Relaxed surfaces of Ba2ScNbO6 (Fm-3m)

Miller indices refer to the conventional cell with roughly a = 8.3 Å. A slab's termination, or an adsorbate's site, needn't be the most stable one. Unless it was free, the lattice is the bulk crystal's, which may come from another functional.

A (100) slab (6 Ba, 3 Nb, 18 O and 3 Sc atoms), relaxed in r2SCAN with the first 10 atoms held:
30
Lattice="5.8253 0 0 0 5.8253 0 0 0 26.1567" pbc="T T F"
Nb 0 0 12.019
O 1.415 1.415 12.019
O 4.411 1.415 12.019
Sc 2.913 2.913 12.019
O 1.415 4.411 12.019
O 4.411 4.411 12.019
O 0 0 14.02
Ba 2.913 0 14.079
Ba 0 2.913 14.079
O 2.913 2.913 14.138
O 1.516 1.516 7.932
O 4.31 1.516 7.932
O 1.516 4.31 7.932
O 4.31 4.31 7.932
Sc 0 0 7.958
Nb 2.913 2.913 8.041
Ba 2.913 0 9.862
Ba 0 2.913 9.862
O 2.913 2.913 9.921
O 0 0 9.976
Sc 0 0 16.224
O 1.5 1.5 16.17
O 4.325 1.5 16.17
Nb 2.913 2.913 16.169
O 1.5 4.325 16.17
O 4.325 4.325 16.17
Ba 2.913 0 18.081
Ba 0 2.913 18.081
O 2.913 2.913 18.14
O 0 0 18.235

A (110) slab (8 Ba, 4 Nb, 24 O and 4 Sc atoms), relaxed in r2SCAN:
40
Lattice="5.8253 0 0 0 8.2383 0 0 0 27.534" pbc="T T F"
O 4.04 0 8.319
O 1.501 4.119 8.275
Ba 2.916 2.034 9.272
Ba 2.916 6.205 9.272
Sc 5.558 0 9.436
O 5.768 2.148 9.441
O 5.768 6.09 9.441
Nb 0.193 4.119 9.556
O 4.159 4.119 10.524
O 1.656 0 10.72
O 4.472 0 11.117
O 1.245 4.119 11.081
Nb 2.849 0 12.275
O 2.909 2 12.297
Sc 3.001 4.119 12.282
O 2.909 6.238 12.297
Ba 5.807 2.025 12.369
Ba 5.807 6.213 12.369
O 1.379 0 13.602
O 4.536 4.119 13.659
O 4.202 0 13.875
O 1.534 4.119 13.932
O 0.004 2.119 15.237
Ba 2.931 2.094 15.165
O 0.004 6.119 15.237
Ba 2.931 6.144 15.165
Sc 5.737 0 15.252
Nb 0.063 4.119 15.259
O 4.266 4.119 16.417
O 1.668 0 16.453
O 1.257 4.119 16.814
O 4.579 0 17.01
Nb 2.72 0 17.978
O 2.97 1.971 18.093
Sc 3.18 4.119 18.098
O 2.97 6.267 18.093
Ba 5.822 2.085 18.262
Ba 5.822 6.153 18.262
O 4.698 4.119 19.215
O 1.411 0 19.259

A (210) slab (12 Ba, 6 Nb, 36 O and 6 Sc atoms), relaxed in r2SCAN:
60
Lattice="8.2383 0 0 -4.1191 9.2106 0 0 0 26.8528" pbc="T T F"
O 3.933 3.899 7.992
Ba 2.146 8.484 8.105
O 1.995 5.764 8.532
O -2.132 5.476 8.798
O 4.294 0.821 8.929
O -0.229 1.112 8.897
Nb 4.137 5.441 8.936
Sc -0.002 5.682 9.023
Ba 2.064 2.577 9.444
O 4.006 7.376 9.522
Ba 6.139 2.728 9.729
O 0.017 7.379 9.907
Sc 0.027 0.039 10.53
O 0.09 4.447 10.51
Nb 4.083 0.067 10.634
O 4 4.739 10.649
O 2.127 0.084 10.718
O 2.004 9.14 10.768
O 4.141 1.85 11.499
Ba -2.065 6.514 11.634
Ba 2.062 6.508 11.643
O -0.018 1.869 11.69
O 6.238 3.764 12.368
Nb 0.012 3.639 12.494
O 1.991 3.694 12.503
O -0.048 8.365 12.535
Sc 4.113 3.665 12.554
O 4.183 8.155 12.57
O -0.009 5.519 13.27
Ba 2.061 0.936 13.44
Ba 6.177 0.906 13.413
O 4.128 5.534 13.583
O 4.167 2.688 14.318
O -0.064 2.898 14.283
Sc 0.006 7.388 14.299
O 2.128 7.359 14.35
Nb 4.107 7.414 14.359
O -2.119 7.289 14.485
Ba 2.057 4.545 15.21
Ba 6.184 4.539 15.219
O -4.101 9.184 15.163
O -0.022 9.203 15.353
O 6.111 1.758 16.135
O 2.115 1.912 16.084
Nb 4.155 1.775 16.219
O 0.12 6.314 16.204
Sc -0.027 1.803 16.323
O 4.029 6.606 16.342
O 4.103 3.674 16.946
Ba -2.02 8.325 17.124
O 0.113 3.677 17.331
Ba 2.056 8.476 17.408
Sc 4.121 5.371 17.83
O 3.944 1.021 17.924
Nb -0.018 5.612 17.917
O 0.229 0.731 17.956
O -1.987 5.577 18.055
O 2.124 5.289 18.321
Ba 1.973 2.569 18.748
O 0.186 7.154 18.86

A (211) slab (14 Ba, 7 Nb, 42 O and 7 Sc atoms), relaxed in r2SCAN:
70
Lattice="5.8253 0 0 0 14.2691 0 0 0 27.6195" pbc="T T F"
O 0.081 3.636 7.548
O 0.082 10.866 7.564
Ba 5.807 1.446 8.422
Ba 0.096 8.423 8.75
O 3.123 1.486 8.938
Sc 0.083 4.854 8.92
O 2.983 8.511 8.998
Nb 0.077 11.967 8.982
O 4.398 12.978 9.377
O 1.538 13.052 9.353
O 4.418 6.072 9.543
O 1.587 6.05 9.552
Sc 2.992 0.13 10.245
Nb 2.999 7.188 10.333
O 0.062 3.513 10.428
Ba 2.985 3.566 10.435
O 0.102 10.696 10.369
Ba 3 10.665 10.594
O 1.487 1.204 11.319
O 1.544 8.302 11.277
O 4.44 8.317 11.278
O 4.527 1.165 11.359
Nb 0.08 2.351 12.078
O 3.003 6.015 12.083
Ba 0.085 5.969 12.177
Sc 0.088 9.43 12.176
O 2.989 12.989 12.158
Ba 0.087 13.154 12.228
O 1.495 3.541 12.898
O 4.497 3.533 12.902
O 1.572 10.723 12.996
O 4.426 10.727 12.996
O 0.099 1.241 13.757
Ba 2.996 1.235 13.795
Sc 2.994 4.756 13.81
Ba 2.996 8.278 13.824
Nb 2.998 11.891 13.81
O 0.099 8.272 13.863
O 1.572 13.059 14.624
O 4.426 13.055 14.624
O 1.495 5.972 14.721
O 4.497 5.98 14.718
Sc 0.088 0.082 15.444
Ba 0.085 3.544 15.443
Ba 0.087 10.627 15.392
O 3.003 3.497 15.537
Nb 0.08 7.162 15.542
O 2.989 10.793 15.462
O 1.544 1.21 16.343
O 4.44 1.196 16.342
O 1.487 8.308 16.301
O 4.527 8.348 16.26
Ba 3 13.116 17.026
Ba 2.985 5.946 17.184
O 0.062 6 17.191
Nb 2.999 2.325 17.286
O 0.102 13.086 17.25
Sc 2.992 9.383 17.374
O 4.418 3.44 18.077
O 1.587 3.463 18.068
O 4.398 10.804 18.242
O 1.538 10.73 18.267
O 2.983 1.002 18.622
Nb 0.077 11.815 18.637
Sc 0.083 4.659 18.7
O 3.123 8.027 18.681
Ba 0.096 1.09 18.87
Ba 5.807 8.067 19.198
O 0.081 5.877 20.072
O 0.082 12.916 20.055

A (100) slab (12 Ba, 6 Nb, 36 O and 6 Sc atoms), relaxed in r2SCAN:
60
Lattice="5.8253 0 0 0 11.6506 0 0 0 28.2752" pbc="T T F"
O 0 0.316 7.921
O 2.913 2.691 7.994
Ba 2.913 0.044 8.095
Ba 0 2.771 8.05
Sc 0 11.549 9.831
Nb 2.913 2.992 9.857
O 1.43 4.316 9.904
O 4.395 4.316 9.904
O 1.584 10.108 9.861
O 4.241 10.108 9.861
O 1.514 1.493 10.054
O 4.312 1.493 10.054
Sc 0 5.879 10.148
O 1.511 7.327 10.113
O 4.314 7.327 10.113
Nb 2.913 8.684 10.233
Ba 2.913 0.087 12.032
Ba 0 2.824 11.986
O 2.913 3.022 11.997
O 0 5.756 12.119
Ba 2.913 5.758 12.061
Ba 0 8.793 12.113
O 2.913 8.835 12.075
O 0 11.536 12.14
Sc 2.913 2.907 14.012
Nb 0 0 14.138
O 1.416 1.425 14.067
O 4.409 1.425 14.067
Nb 0 5.825 14.138
O 1.41 7.227 14.079
O 4.415 7.227 14.079
O 1.41 4.424 14.196
O 4.415 4.424 14.196
O 1.416 10.226 14.208
O 4.409 10.226 14.208
Sc 2.913 8.743 14.263
O 0 0.114 16.135
O 2.913 2.816 16.2
Ba 0 2.858 16.162
O 0 5.895 16.156
Ba 2.913 5.893 16.214
Ba 2.913 11.563 16.243
O 2.913 8.628 16.279
Ba 0 8.826 16.289
Nb 2.913 2.966 18.042
Sc 0 5.772 18.127
O 1.511 4.324 18.162
O 4.314 4.324 18.162
O 1.514 10.158 18.221
O 4.312 10.158 18.221
Sc 0 0.102 18.444
O 1.584 1.543 18.415
O 4.241 1.543 18.415
O 1.43 7.335 18.371
O 4.395 7.335 18.371
Nb 2.913 8.658 18.418
Ba 0 8.879 20.225
Ba 2.913 11.607 20.181
O 2.913 8.96 20.282
O 0 11.335 20.354
